Relaxed point defects in SnTe5Ba4 (I4)

Each is one defect in a periodic cell, named by the atoms that it adds and removes. Nearby atoms may have rearranged, and its site needn't be the most stable one. Unless it was free, the lattice is the bulk crystal's, which may come from another functional.

One interstitial H atom (Ba20HSn5Te25, charge +1), loosely relaxed in r2SCAN:
51
Lattice="-10.9854 0 0 0 -10.9854 0 -5.4927 -5.4927 17.5538" pbc="T T T"
Te -7.88 -9.928 0.009
Ba -4.406 -8.774 0.017
Te -1.012 -7.852 0.01
Ba -8.761 -6.535 0.024
Ba -2.19 -4.385 0.014
Te -9.934 -3.134 0.026
Ba -6.566 -2.188 0.016
Te -3.138 -1.023 0.026
Te -10.987 -10.985 3.328
Ba -3.334 -12.068 3.545
Te -4.442 -8.655 3.542
Te -2.333 -4.425 3.54
Ba -9.887 -3.339 3.54
Te -6.556 -2.307 3.544
Ba -7.66 -9.893 3.554
Ba -12.085 -7.647 3.551
Te -8.66 -6.564 3.551
Sn -5.479 -5.495 3.791
H -10.942 -10.915 5.067
Te -5.486 -5.477 6.756
Ba -6.562 -13.16 7.054
Te -3.121 -12.016 7.065
Te -7.822 -9.924 7.065
Ba -4.395 -8.773 7.058
Te -12.017 -7.802 7.06
Ba -8.773 -6.562 7.064
Ba -13.181 -4.399 7.053
Te -9.939 -3.128 7.061
Sn -10.983 -10.998 7.373
Te -10.975 -10.966 10.289
Ba -9.889 -14.274 10.564
Te -6.517 -13.321 10.578
Ba -14.274 -12.031 10.569
Ba -7.673 -9.882 10.563
Te -4.441 -8.596 10.585
Ba -12.049 -7.651 10.561
Te -8.598 -6.515 10.589
Te -13.348 -4.42 10.577
Sn -5.467 -5.457 10.885
Te -5.48 -5.463 14.034
Ba -13.135 -15.366 14.065
Te -9.911 -14.136 14.076
Ba -6.577 -13.114 14.066
Te -14.137 -12.037 14.078
Te -7.813 -9.896 14.073
Ba -15.368 -8.806 14.088
Te -12.035 -7.788 14.072
Ba -8.811 -6.559 14.087
Sn -10.972 -10.96 14.294
Te -10.962 -10.971 17.247
Sn -5.443 -5.38 17.158

One interstitial H atom (Ba20HSn5Te25, charge -1), loosely relaxed in r2SCAN:
51
Lattice="-10.9854 0 0 0 -10.9854 0 -5.4927 -5.4927 17.5538" pbc="T T T"
Te -7.803 -9.945 0.045
Ba -4.409 -8.797 0.039
Te -1.048 -7.819 0.034
Ba -8.77 -6.589 0.03
Ba -2.209 -4.434 0.028
Ba -6.57 -2.223 0.02
Te -3.171 -1.073 0.038
Te -9.928 -3.21 0.053
Sn -5.529 -5.431 3.444
Te -4.456 -8.685 3.54
Te -8.704 -6.54 3.513
Te -2.323 -4.427 3.519
Ba -9.928 -3.269 3.549
Te -6.556 -2.281 3.509
Ba -3.272 -12.042 3.558
Ba -7.725 -9.894 3.562
Ba -12.089 -7.708 3.562
Te -10.991 -10.98 3.845
Te -5.534 -5.423 6.312
Ba -6.591 -13.17 7.044
Sn -11.038 -11.023 7.048
Ba -8.758 -6.562 7.042
Ba -2.274 -4.416 7.047
Te -3.184 -11.991 7.07
Te -7.791 -9.911 7.062
Ba -4.453 -8.657 7.106
Te -12.047 -7.77 7.069
Te -9.975 -3.186 7.056
H -5.208 -5.979 8.972
Te -10.982 -11.059 10.389
Te -6.514 -13.331 10.54
Ba -14.236 -12.15 10.571
Ba -7.718 -9.98 10.557
Te -4.39 -8.791 10.637
Ba -11.986 -7.783 10.563
Te -8.6 -6.592 10.557
Te -13.276 -4.538 10.567
Ba -9.853 -3.318 10.561
Sn -5.312 -5.823 10.777
Te -9.926 -14.203 14.075
Ba -6.559 -13.233 14.056
Te -14.147 -12.08 14.08
Te -7.796 -9.962 14.075
Ba -15.381 -8.814 14.129
Te -12.017 -7.828 14.072
Ba -8.747 -6.595 14.076
Ba -13.188 -4.453 14.09
Sn -10.978 -11.016 14.152
Te -5.478 -5.523 14.594
Te -10.981 -11.006 17.153
Sn -5.504 -5.491 17.54

One interstitial H atom (Ba20HSn5Te25, atomic moments summing to 0.6 μB), loosely relaxed in r2SCAN:
51
Lattice="-10.9854 0 0 0 -10.9854 0 -5.4927 -5.4927 17.5538" pbc="T T T"
Te -7.814 -9.911 0.029
Ba -4.405 -8.758 0.022
Te -1.03 -7.796 0.028
Ba -8.759 -6.542 0.021
Ba -2.204 -4.393 0.019
Te -9.933 -3.153 0.024
Ba -6.565 -2.186 0.017
Te -3.153 -1.025 0.026
Sn -10.97 -10.948 0.111
Te -10.981 -10.957 3.1
Ba -3.278 -12.043 3.534
Ba -7.689 -9.885 3.534
Te -4.438 -8.65 3.548
Ba -12.061 -7.666 3.533
Te -8.65 -6.523 3.549
Te -2.312 -4.419 3.546
Ba -9.886 -3.269 3.527
Te -6.525 -2.287 3.542
Sn -5.485 -5.473 3.734
H -10.969 -10.978 5.398
Te -5.482 -5.476 6.695
Ba -6.555 -13.161 7.048
Te -3.107 -12.008 7.058
Te -7.851 -9.924 7.056
Ba -4.405 -8.772 7.055
Te -12.011 -7.831 7.053
Ba -8.77 -6.547 7.056
Ba -13.178 -4.403 7.054
Te -9.938 -3.114 7.054
Sn -10.972 -10.978 7.29
Te -10.973 -10.969 10.517
Ba -9.894 -14.259 10.575
Te -6.524 -13.287 10.563
Ba -14.255 -12.044 10.576
Ba -7.693 -9.889 10.573
Te -4.44 -8.653 10.564
Ba -12.059 -7.678 10.571
Te -8.643 -6.522 10.566
Te -13.307 -4.424 10.565
Sn -5.485 -5.469 10.782
Te -5.485 -5.475 13.742
Ba -13.178 -15.383 14.07
Te -9.924 -14.151 14.079
Ba -6.567 -13.159 14.069
Te -14.145 -12.028 14.077
Te -7.809 -9.911 14.075
Ba -15.381 -8.776 14.07
Te -12.026 -7.787 14.073
Ba -8.776 -6.557 14.071
Sn -10.98 -10.972 14.193
Te -10.976 -10.968 17.217
